Relaxed crystal structures

LiBO2 (Cmc21), relaxed in r2SCAN:
{"group": "Cmc2_1", "cell": {"a": 3.282, "b": 10.641, "c": 4.355}, "sites": [["Li", "4a", 0, 0.2198, 0.288], ["B", "4a", 0, 0.0638, 0.8205], ["O", "4a", 0, 0.0442, 0.1403], ["O", "4a", 0, 0.1815, 0.7218]]}

LiBO2 (P21), relaxed in r2SCAN:
{"group": "P2_1", "cell": {"a": 5.763, "b": 4.351, "c": 3.256, "beta": 113.46}, "sites": [["Li", "2a", 0.4368, 0.288, 0.2008], ["B", "2a", 0.1262, 0.8209, 0.0495], ["O", "2a", 0.0858, 0.1409, 0.0198], ["O", "2a", 0.3598, 0.7226, 0.1482]]}

Li2B4O7 (C2), relaxed in r2SCAN:
{"group": "C2", "cell": {"a": 19.212, "b": 4.349, "c": 3.292, "beta": 114.26}, "sites": [["Li", "4c", 0.231, 0.288, 0.1968], ["B", "4c", 0.1377, 0.8192, 0.0659], ["B", "4c", 0.0667, 0.3292, 0.0206], ["O", "4c", 0.208, 0.7262, 0.1457], ["O", "4c", 0.1248, 0.1405, 0.0299], ["O", "4c", 0.0765, 0.639, 0.0326], ["O", "2a", 0, 0.2049, 0]]}

LiBO2 (Pna21), relaxed in r2SCAN:
{"group": "Pna2_1", "cell": {"a": 10.577, "b": 3.256, "c": 4.352}, "sites": [["Li", "4a", 0.2185, 0.0984, 0.288], ["B", "4a", 0.0631, 0.0391, 0.8206], ["O", "4a", 0.043, 0.0389, 0.1406], ["O", "4a", 0.1799, 0.1045, 0.7223]]}

LiBO2 (P212121), relaxed in r2SCAN:
{"group": "P2_12_12_1", "cell": {"a": 10.604, "b": 3.277, "c": 4.337}, "sites": [["Li", "4a", 0.4691, 0.1007, 0.03], ["B", "4a", 0.313, 0.0393, 0.5742], ["O", "4a", 0.2928, 0.0408, 0.8946], ["O", "4a", 0.4295, 0.1054, 0.4753]]}
